Relaxed structures: P-4m2 AlInP2(100) [zincblende (110)] on P-3m1 SrMg2N2(0001)

5 cells of AlInP2(100) on 10 of SrMg2N2(0001), with [021] along [5-4-10]; the film is strained by +3.8% and −4.8% in the plane and −0.3% along its normal. The learned potential PET-MAD placed the film on the substrate, for up to three pairs of terminations. DFT then relaxed up to 6 Å on each side of the interface, with the rest of the substrate held and the rest of the film rigid, and the same atoms of each slab alone.

The interface (25 Al, 25 In, 60 Mg, 60 N, 50 P and 30 Sr atoms), relaxed in r2SCAN+rVV10:
250
Lattice="-1.8013 9.36 0 -10.808 -6.24 0 0 0 51.2" pbc="T T F"
Mg -9.007 -5.199 6.611
Mg -10.809 -2.079 6.611
Mg -7.206 -2.079 6.611
Mg -3.603 -2.079 6.611
Mg -9.007 1.041 6.611
Mg -5.405 1.041 6.611
Mg -1.802 1.041 6.611
Mg -7.206 4.161 6.611
Mg -3.603 4.161 6.611
Mg -1.802 7.281 6.611
N -10.808 -4.161 7.195
N -7.206 -4.161 7.195
N -9.007 -1.041 7.195
N -5.404 -1.041 7.195
N -1.802 -1.041 7.195
N -10.808 2.079 7.195
N -7.206 2.079 7.195
N -3.603 2.079 7.195
N -5.404 5.199 7.195
N -1.802 5.199 7.195
Sr -10.799 -6.234 8.965
Sr -8.998 -3.114 8.965
Sr -5.395 -3.114 8.965
Sr -10.799 0.006 8.965
Sr -7.196 0.006 8.965
Sr -3.594 0.006 8.965
Sr -8.998 3.126 8.965
Sr -5.395 3.126 8.965
Sr -1.792 3.126 8.965
Sr -3.594 6.246 8.965
N -10.806 -2.08 10.756
N -7.203 -2.08 10.756
N -9.005 1.04 10.756
N -5.402 1.04 10.756
N -1.799 1.04 10.756
N -10.806 4.16 10.756
N -7.203 4.16 10.756
N -3.601 4.16 10.756
N -5.402 7.28 10.756
N -1.799 7.28 10.756
Mg -10.808 -4.16 11.305
Mg -7.205 -4.16 11.305
Mg -9.007 -1.04 11.305
Mg -5.404 -1.04 11.305
Mg -1.801 -1.04 11.305
Mg -10.808 2.08 11.305
Mg -7.205 2.08 11.305
Mg -3.603 2.08 11.305
Mg -5.404 5.2 11.305
Mg -1.801 5.2 11.305
Mg -9.007 -5.2 12.959
Mg -10.808 -2.08 12.959
Mg -7.205 -2.08 12.959
Mg -3.603 -2.08 12.959
Mg -9.007 1.04 12.959
Mg -5.404 1.04 12.959
Mg -1.801 1.04 12.959
Mg -7.205 4.16 12.959
Mg -3.603 4.16 12.959
Mg -1.801 7.28 12.959
N -10.808 -4.16 13.521
N -7.205 -4.16 13.521
N -9.007 -1.04 13.521
N -5.404 -1.04 13.521
N -1.801 -1.04 13.521
N -10.808 2.08 13.521
N -7.205 2.08 13.521
N -3.603 2.08 13.521
N -5.404 5.2 13.521
N -1.801 5.2 13.521
Sr -9.007 -3.12 15.299
Sr -5.404 -3.12 15.299
Sr -10.808 0 15.299
Sr -7.205 0 15.299
Sr -3.603 0 15.299
Sr 0 0 15.299
Sr -9.007 3.12 15.299
Sr -5.404 3.12 15.299
Sr -1.801 3.12 15.299
Sr -3.603 6.24 15.299
N -9.007 -5.2 17.078
N -10.808 -2.08 17.078
N -7.205 -2.08 17.078
N -3.603 -2.08 17.078
N -9.007 1.04 17.078
N -5.404 1.04 17.078
N -1.801 1.04 17.078
N -7.205 4.16 17.078
N -3.603 4.16 17.078
N -1.801 7.28 17.078
Mg -10.808 -4.16 17.639
Mg -7.205 -4.16 17.639
Mg -9.007 -1.04 17.639
Mg -5.404 -1.04 17.639
Mg -1.801 -1.04 17.639
Mg -10.808 2.08 17.639
Mg -7.205 2.08 17.639
Mg -3.603 2.08 17.639
Mg -5.404 5.2 17.639
Mg -1.801 5.2 17.639
Mg -10.793 -2.071 19.285
Mg -7.213 -2.102 19.311
Mg -5.415 1.027 19.305
Mg -1.794 1.038 19.298
Mg -9.013 1.059 19.314
Mg -10.796 4.162 19.309
Mg -7.231 4.165 19.316
Mg -3.58 4.169 19.282
Mg -5.412 7.265 19.293
Mg -1.794 7.286 19.293
N -10.803 -4.154 19.812
N -1.83 -1.04 19.836
N -1.795 5.209 19.81
N -5.405 -1.056 19.881
N -8.991 -1.027 19.851
N -10.797 2.089 19.854
N -7.187 2.086 19.903
N -3.639 2.083 19.868
N -8.995 5.195 19.877
N -5.412 5.17 19.877
Sr -7.297 -0.064 21.616
Sr -10.819 0.019 21.648
Sr -3.556 -0.045 21.608
Sr -12.587 3.13 21.631
Sr -1.754 3.115 21.571
Sr -5.333 3.183 21.553
Sr -3.585 6.245 21.594
Sr -9.041 -3.143 21.683
Sr -5.41 -3.032 21.704
Sr -9.027 3.099 21.757
N -1.841 1.031 23.106
N -8.993 1.008 23.249
N -3.565 4.154 23.155
N -7.222 -2.104 23.268
N -1.837 7.271 23.275
N -9.076 -5.179 23.365
N -10.849 -2.09 23.399
N -5.386 7.252 23.403
Mg -1.797 -0.995 23.923
Mg -1.802 5.204 23.909
Mg -10.92 -4.194 24.046
Mg -9.042 -1.044 24.013
Mg -3.358 2.22 24.045
Mg -10.885 2.103 24.067
Mg -7.4 -4.112 24.159
Mg -5.027 5.288 24.204
Mg -5.411 -1.244 24.348
N -7.484 3.94 24.324
Mg -7.384 1.803 24.384
N -5.323 0.975 24.616
Al -7.119 4.273 26.099
P -2.075 1.339 26.289
Al -4.713 1.488 26.283
P -5.978 -2.817 26.426
P -4.811 3.9 26.399
P -8.863 -0.418 26.536
P -11.758 1.98 26.52
Al -1.341 -0.668 27.113
Al -8.132 -2.501 27.15
Al -11.05 -0.104 27.166
P -8.091 3.235 28.318
In -1.097 2.397 28.421
P -5.271 0.634 28.481
In -10.585 3.109 28.513
In -3.963 4.908 28.487
P -9.355 -3.803 28.624
In -4.996 -1.853 28.551
In -7.77 0.762 28.553
P -1.427 4.878 28.676
P -4.269 7.408 28.665
P -6.052 -3.014 30.541
P -8.898 -0.476 30.499
P -2.071 1.35 30.532
Al -4.431 1.566 30.52
P -11.766 1.993 30.506
P -4.976 3.848 30.549
Al -7.335 4.048 30.468
Al -8.406 -2.781 30.575
Al -11.258 -0.304 30.59
Al -3.323 8.431 30.59
P -9.286 -3.764 32.535
In -4.969 -1.884 32.535
In -7.851 0.612 32.535
P -5.323 0.604 32.535
In -1.006 2.484 32.535
In -10.733 3.108 32.535
P -8.205 3.1 32.535
In -3.888 4.98 32.535
P -1.36 4.972 32.535
P -4.242 7.468 32.535
P -6.04 -3.023 34.529
Al -8.396 -2.809 34.527
P -8.922 -0.527 34.529
Al -11.278 -0.313 34.527
P -2.077 1.345 34.529
Al -4.433 1.559 34.527
P -11.804 1.969 34.529
P -4.959 3.841 34.529
Al -7.315 4.055 34.527
Al -3.352 8.423 34.527
P -9.286 -3.764 36.521
In -4.969 -1.884 36.521
In -7.851 0.612 36.521
P -5.323 0.604 36.521
In -1.006 2.484 36.521
In -10.733 3.108 36.521
P -8.205 3.1 36.521
In -3.888 4.98 36.521
P -1.36 4.972 36.521
P -4.242 7.468 36.521
P -6.04 -3.023 38.515
Al -8.396 -2.809 38.514
P -8.922 -0.527 38.515
Al -11.278 -0.313 38.514
P -2.077 1.345 38.515
Al -4.433 1.559 38.514
P -11.804 1.969 38.515
P -4.959 3.841 38.515
Al -7.315 4.055 38.514
Al -3.352 8.423 38.514
P -9.255 -3.752 40.523
In -4.944 -1.877 40.469
In -7.826 0.618 40.469
P -5.292 0.616 40.523
In -0.981 2.49 40.469
In -10.708 3.115 40.469
P -8.174 3.112 40.523
In -3.863 4.987 40.469
P -1.329 4.984 40.523
P -4.211 7.48 40.523
P -6.017 -3.005 42.5
P -8.899 -0.509 42.5
P -2.054 1.362 42.5
P -11.781 1.987 42.5
P -4.936 3.859 42.5
Al -8.374 -2.795 42.559
Al -11.257 -0.299 42.559
Al -4.412 1.573 42.559
Al -7.294 4.069 42.559
Al -3.331 8.437 42.559
In -4.663 -1.572 44.015
In -7.545 0.924 44.015
In -0.7 2.796 44.015
In -10.427 3.42 44.015
In -3.582 5.292 44.015
P -9.142 -3.627 44.639
P -5.179 0.741 44.639
P -8.061 3.237 44.639
P -1.216 5.109 44.639
P -4.098 7.605 44.639

The strained slab of P-4m2 AlInP2(100) [zincblende (110)] alone (25 Al, 25 In and 50 P atoms), relaxed in r2SCAN+rVV10:
100
Lattice="-1.8013 9.36 0 -10.808 -6.24 0 0 0 32" pbc="T T F"
P -5.974 -2.941 6.818
P -8.856 -0.446 6.818
P -2.011 1.426 6.818
P -11.738 2.05 6.818
P -4.894 3.922 6.818
Al -8.134 -2.516 7.538
Al -1.288 -0.644 7.538
Al -11.016 -0.02 7.538
Al -4.171 1.853 7.538
Al -7.053 4.348 7.538
In -4.982 -1.9 8.935
In -7.864 0.596 8.935
In -1.02 2.468 8.935
In -10.747 3.092 8.935
In -3.902 4.964 8.935
P -9.301 -3.786 9.115
P -5.338 0.582 9.115
P -8.22 3.078 9.115
P -1.375 4.95 9.115
P -4.257 7.446 9.116
P -6.02 -2.999 11.023
P -8.902 -0.503 11.023
P -2.057 1.369 11.023
P -11.784 1.993 11.023
P -4.939 3.865 11.023
Al -8.385 -2.801 11.091
Al -11.267 -0.305 11.091
Al -4.422 1.567 11.091
Al -7.304 4.063 11.091
Al -3.341 8.431 11.091
P -9.287 -3.769 13.054
In -4.97 -1.889 13.054
In -7.852 0.607 13.054
P -5.324 0.599 13.054
In -1.007 2.479 13.054
In -10.734 3.103 13.054
P -8.206 3.095 13.054
In -3.889 4.975 13.054
P -1.361 4.967 13.054
P -4.243 7.463 13.054
P -6.041 -3.028 15.048
Al -8.397 -2.814 15.046
P -8.923 -0.532 15.048
Al -11.279 -0.318 15.046
P -2.078 1.34 15.048
Al -4.434 1.553 15.046
P -11.806 1.964 15.048
P -4.961 3.836 15.048
Al -7.316 4.05 15.046
Al -3.353 8.418 15.046
P -9.287 -3.769 17.04
In -4.97 -1.889 17.04
In -7.852 0.607 17.04
P -5.324 0.599 17.04
In -1.007 2.479 17.04
In -10.734 3.103 17.04
P -8.206 3.095 17.04
In -3.889 4.975 17.04
P -1.361 4.967 17.04
P -4.243 7.463 17.04
P -6.041 -3.028 19.034
Al -8.397 -2.814 19.033
P -8.923 -0.532 19.034
Al -11.279 -0.318 19.033
P -2.078 1.34 19.034
Al -4.434 1.553 19.033
P -11.806 1.964 19.034
P -4.961 3.836 19.034
Al -7.316 4.05 19.033
Al -3.353 8.418 19.033
P -9.256 -3.757 21.042
In -4.945 -1.883 20.988
In -7.827 0.613 20.988
P -5.293 0.611 21.042
In -0.982 2.485 20.988
In -10.709 3.109 20.988
P -8.175 3.107 21.042
In -3.864 4.981 20.988
P -1.33 4.979 21.042
P -4.212 7.475 21.042
P -6.018 -3.011 23.019
P -8.9 -0.515 23.019
P -2.055 1.357 23.019
P -11.782 1.981 23.019
P -4.937 3.853 23.019
Al -8.376 -2.8 23.078
Al -11.258 -0.304 23.078
Al -4.413 1.568 23.078
Al -7.295 4.064 23.078
Al -3.332 8.432 23.078
In -4.664 -1.577 24.534
In -7.546 0.919 24.534
In -0.701 2.791 24.534
In -10.428 3.415 24.534
In -3.583 5.287 24.534
P -9.143 -3.632 25.158
P -5.18 0.736 25.158
P -8.062 3.232 25.158
P -1.217 5.103 25.158
P -4.099 7.599 25.158

The interface (25 Al, 25 In, 60 Mg, 60 N, 50 P and 30 Sr atoms), relaxed in r2SCAN+rVV10:
250
Lattice="-1.8013 9.36 0 -10.808 -6.24 0 0 0 51.2" pbc="T T F"
Mg -9.007 -5.199 6.632
Mg -10.809 -2.079 6.632
Mg -7.206 -2.079 6.632
Mg -3.603 -2.079 6.632
Mg -9.007 1.041 6.632
Mg -5.405 1.041 6.632
Mg -1.802 1.041 6.632
Mg -7.206 4.161 6.632
Mg -3.603 4.161 6.632
Mg -1.802 7.281 6.632
N -10.808 -4.161 7.216
N -7.206 -4.161 7.216
N -9.007 -1.041 7.216
N -5.404 -1.041 7.216
N -1.802 -1.041 7.216
N -10.808 2.079 7.216
N -7.206 2.079 7.216
N -3.603 2.079 7.216
N -5.404 5.199 7.216
N -1.802 5.199 7.216
Sr -10.799 -6.234 8.986
Sr -8.998 -3.114 8.986
Sr -5.395 -3.114 8.986
Sr -10.799 0.006 8.986
Sr -7.196 0.006 8.986
Sr -3.594 0.006 8.986
Sr -8.998 3.126 8.986
Sr -5.395 3.126 8.986
Sr -1.792 3.126 8.986
Sr -3.594 6.246 8.986
N -10.806 -2.08 10.777
N -7.203 -2.08 10.777
N -9.005 1.04 10.777
N -5.402 1.04 10.777
N -1.799 1.04 10.777
N -10.806 4.16 10.777
N -7.203 4.16 10.777
N -3.601 4.16 10.777
N -5.402 7.28 10.777
N -1.799 7.28 10.777
Mg -10.808 -4.16 11.326
Mg -7.205 -4.16 11.326
Mg -9.007 -1.04 11.326
Mg -5.404 -1.04 11.326
Mg -1.801 -1.04 11.326
Mg -10.808 2.08 11.326
Mg -7.205 2.08 11.326
Mg -3.603 2.08 11.326
Mg -5.404 5.2 11.326
Mg -1.801 5.2 11.326
Mg -9.007 -5.2 12.98
Mg -10.808 -2.08 12.98
Mg -7.205 -2.08 12.98
Mg -3.603 -2.08 12.98
Mg -9.007 1.04 12.98
Mg -5.404 1.04 12.98
Mg -1.801 1.04 12.98
Mg -7.205 4.16 12.98
Mg -3.603 4.16 12.98
Mg -1.801 7.28 12.98
N -10.808 -4.16 13.542
N -7.205 -4.16 13.542
N -9.007 -1.04 13.542
N -5.404 -1.04 13.542
N -1.801 -1.04 13.542
N -10.808 2.08 13.542
N -7.205 2.08 13.542
N -3.603 2.08 13.542
N -5.404 5.2 13.542
N -1.801 5.2 13.542
Sr -9.007 -3.12 15.32
Sr -5.404 -3.12 15.32
Sr -10.808 0 15.32
Sr -7.205 0 15.32
Sr -3.603 0 15.32
Sr 0 0 15.32
Sr -9.007 3.12 15.32
Sr -5.404 3.12 15.32
Sr -1.801 3.12 15.32
Sr -3.603 6.24 15.32
N -9.007 -5.2 17.099
N -10.808 -2.08 17.099
N -7.205 -2.08 17.099
N -3.603 -2.08 17.099
N -9.007 1.04 17.099
N -5.404 1.04 17.099
N -1.801 1.04 17.099
N -7.205 4.16 17.099
N -3.603 4.16 17.099
N -1.801 7.28 17.099
Mg -10.808 -4.16 17.66
Mg -7.205 -4.16 17.66
Mg -9.007 -1.04 17.66
Mg -5.404 -1.04 17.66
Mg -1.801 -1.04 17.66
Mg -10.808 2.08 17.66
Mg -7.205 2.08 17.66
Mg -3.603 2.08 17.66
Mg -5.404 5.2 17.66
Mg -1.801 5.2 17.66
Mg -10.795 -2.066 19.305
Mg -7.206 -2.1 19.31
Mg -3.606 -2.066 19.307
Mg -9.011 1.049 19.33
Mg -5.401 1.041 19.32
Mg -1.804 1.025 19.327
Mg -10.803 4.146 19.32
Mg -7.222 4.152 19.322
Mg -3.606 4.171 19.313
Mg -1.799 7.292 19.316
N -1.787 5.208 19.847
N -10.796 -4.145 19.854
N -8.996 -1.044 19.89
N -5.408 -1.049 19.881
N -1.819 -1.034 19.85
N -10.795 2.075 19.89
N -7.193 2.079 19.906
N -3.623 2.092 19.899
N -9.011 5.193 19.9
N -5.428 5.183 19.881
Sr -8.977 -3.185 21.649
Sr -5.374 -3.081 21.648
Sr -7.252 -0.089 21.588
Sr -1.811 3.121 21.56
Sr -3.616 6.282 21.59
Sr -10.803 -6.19 21.678
Sr -3.623 0.008 21.716
Sr -10.835 0.073 21.686
Sr -9.004 3.07 21.746
Sr -5.385 3.173 21.653
N -1.813 1.111 23.13
N -3.575 4.197 23.117
N -7.202 -2.157 23.229
N -8.965 0.969 23.217
N -5.386 7.24 23.348
N -1.869 7.328 23.29
N -9.039 -5.149 23.435
Mg -1.837 -0.954 23.932
N -7.217 3.936 23.904
Mg -2 5.314 23.989
Mg -7.253 -4.149 24.079
Mg -8.855 -1.01 24.074
Mg -10.886 2.123 24.129
Mg -3.344 2.303 24.058
Mg -5.194 5.222 24.132
N -10.919 -1.943 24.194
Mg -5.41 -1.325 24.228
N -5.276 0.884 24.168
Mg -7.271 1.767 24.176
Mg -10.924 -4.234 24.252
In -6.949 3.919 26.179
In -10.937 -1.083 26.263
In -4.577 1.112 26.25
P -1.831 1.093 26.322
P -5.59 -2.992 26.397
P -4.438 3.702 26.354
P -8.465 -0.627 26.541
P -11.312 1.477 26.541
In -2.873 8.172 26.927
In -7.982 -2.973 27.02
P -8.087 2.615 28.214
P -1.331 4.273 28.339
P -9.351 -4.51 28.391
P -5.31 0.036 28.416
Al -0.939 1.969 28.368
Al -10.443 2.58 28.401
Al -3.689 4.495 28.401
Al -4.793 -2.252 28.473
Al -7.652 0.311 28.488
P -4.25 6.789 28.456
In -11.089 -0.793 30.342
In -7.11 3.615 30.345
In -8.229 -3.261 30.395
P -5.692 -3.259 30.427
P -8.558 -0.752 30.421
In -4.213 1.141 30.405
P -1.698 1.079 30.436
P -11.391 1.708 30.418
P -4.581 3.613 30.426
In -3.117 7.964 30.429
P -9.256 -4.384 32.397
Al -4.767 -2.299 32.395
P -5.294 -0.016 32.397
Al -7.649 0.197 32.395
Al -0.804 2.069 32.395
P -8.176 2.48 32.397
Al -10.531 2.693 32.395
P -1.331 4.352 32.397
Al -3.686 4.565 32.395
P -4.213 6.848 32.397
P -5.657 -3.253 34.389
In -8.185 -3.245 34.389
P -8.539 -0.757 34.389
In -11.067 -0.749 34.389
In -4.222 1.123 34.389
P -1.694 1.115 34.389
P -11.421 1.739 34.389
In -7.104 3.619 34.389
P -4.576 3.611 34.389
In -3.142 7.987 34.389
P -9.256 -4.384 36.383
Al -4.767 -2.299 36.382
P -5.294 -0.016 36.383
Al -7.649 0.197 36.382
Al -0.804 2.069 36.382
P -8.176 2.48 36.383
Al -10.531 2.693 36.382
P -1.331 4.352 36.383
Al -3.686 4.565 36.382
P -4.213 6.848 36.383
P -5.657 -3.253 38.376
In -8.185 -3.245 38.376
P -8.539 -0.757 38.376
In -11.067 -0.749 38.376
In -4.222 1.123 38.376
P -1.694 1.115 38.376
P -11.421 1.739 38.376
In -7.104 3.619 38.376
P -4.576 3.611 38.376
In -3.142 7.987 38.376
Al -4.753 -2.281 40.337
Al -7.636 0.215 40.337
Al -0.79 2.087 40.337
Al -10.518 2.711 40.337
Al -3.673 4.583 40.337
P -9.236 -4.357 40.401
P -5.273 0.011 40.401
P -8.155 2.507 40.401
P -1.31 4.379 40.401
P -4.192 6.875 40.401
P -5.666 -3.271 42.306
P -8.548 -0.775 42.306
P -1.703 1.097 42.306
P -11.43 1.721 42.306
P -4.585 3.593 42.306
In -8.189 -3.254 42.483
In -11.071 -0.758 42.483
In -4.226 1.114 42.483
In -7.108 3.61 42.483
In -3.146 7.978 42.483
Al -4.505 -2.003 43.886
Al -7.387 0.493 43.886
Al -0.542 2.365 43.886
Al -10.269 2.989 43.886
Al -3.424 4.861 43.886
P -9.189 -4.301 44.589
P -5.226 0.067 44.589
P -8.108 2.563 44.589
P -1.263 4.435 44.589
P -4.145 6.931 44.589

The strained slab of P-4m2 AlInP2(100) [zincblende (110)] alone (25 Al, 25 In and 50 P atoms), relaxed in r2SCAN+rVV10:
100
Lattice="-1.8013 9.36 0 -10.808 -6.24 0 0 0 32" pbc="T T F"
P -5.549 -3.126 6.84
P -8.431 -0.63 6.84
P -1.586 1.242 6.84
P -11.313 1.866 6.84
P -4.468 3.737 6.84
In -7.922 -2.951 7.44
In -10.804 -0.455 7.441
In -3.959 1.417 7.441
In -6.841 3.913 7.441
In -2.878 8.281 7.441
Al -4.789 -2.303 8.919
Al -7.671 0.193 8.919
Al -0.826 2.065 8.919
Al -10.553 2.69 8.919
Al -3.708 4.561 8.919
P -9.272 -4.378 8.973
P -5.309 -0.01 8.974
P -8.191 2.486 8.974
P -1.346 4.358 8.973
P -4.228 6.854 8.974
In -8.194 -3.244 10.997
P -5.66 -3.247 10.964
P -8.542 -0.751 10.964
In -11.076 -0.748 10.997
In -4.231 1.124 10.997
P -1.697 1.121 10.964
P -11.424 1.745 10.964
In -7.113 3.62 10.997
P -4.579 3.617 10.964
In -3.15 7.988 10.997
P -9.28 -4.387 12.969
Al -4.791 -2.302 12.967
P -5.317 -0.02 12.969
Al -7.673 0.194 12.967
Al -0.828 2.066 12.967
P -8.199 2.477 12.969
Al -10.555 2.69 12.967
P -1.354 4.348 12.969
Al -3.71 4.562 12.967
P -4.236 6.845 12.969
P -5.681 -3.256 14.961
In -8.209 -3.249 14.961
In -11.091 -0.753 14.961
P -8.563 -0.76 14.961
In -4.246 1.119 14.961
P -1.718 1.112 14.961
P -11.445 1.736 14.961
In -7.128 3.615 14.961
P -4.6 3.607 14.961
In -3.165 7.983 14.961
P -9.28 -4.387 16.955
Al -4.791 -2.302 16.954
P -5.317 -0.02 16.955
Al -7.673 0.194 16.954
Al -0.828 2.066 16.954
P -8.199 2.477 16.955
Al -10.555 2.69 16.954
P -1.354 4.348 16.955
Al -3.71 4.562 16.954
P -4.236 6.845 16.955
P -5.681 -3.256 18.948
In -8.209 -3.249 18.948
In -11.091 -0.753 18.948
P -8.563 -0.76 18.948
In -4.246 1.119 18.948
P -1.718 1.112 18.948
P -11.445 1.736 18.948
In -7.128 3.615 18.948
P -4.6 3.607 18.948
In -3.165 7.983 18.948
Al -4.777 -2.285 20.909
Al -7.659 0.211 20.909
Al -0.814 2.083 20.909
Al -10.541 2.707 20.909
Al -3.696 4.579 20.909
P -9.26 -4.36 20.973
P -5.297 0.008 20.973
P -8.179 2.504 20.973
P -1.334 4.376 20.973
P -4.216 6.872 20.973
P -5.689 -3.274 22.878
P -8.571 -0.778 22.878
P -1.726 1.093 22.878
P -11.454 1.718 22.878
P -4.609 3.59 22.878
In -8.213 -3.257 23.055
In -11.095 -0.761 23.055
In -4.25 1.111 23.055
In -7.132 3.607 23.055
In -3.169 7.975 23.055
Al -4.529 -2.007 24.458
Al -7.411 0.489 24.458
Al -0.566 2.361 24.458
Al -10.293 2.985 24.458
Al -3.448 4.857 24.458
P -9.212 -4.304 25.161
P -5.249 0.064 25.161
P -8.132 2.56 25.161
P -1.286 4.432 25.161
P -4.168 6.928 25.161
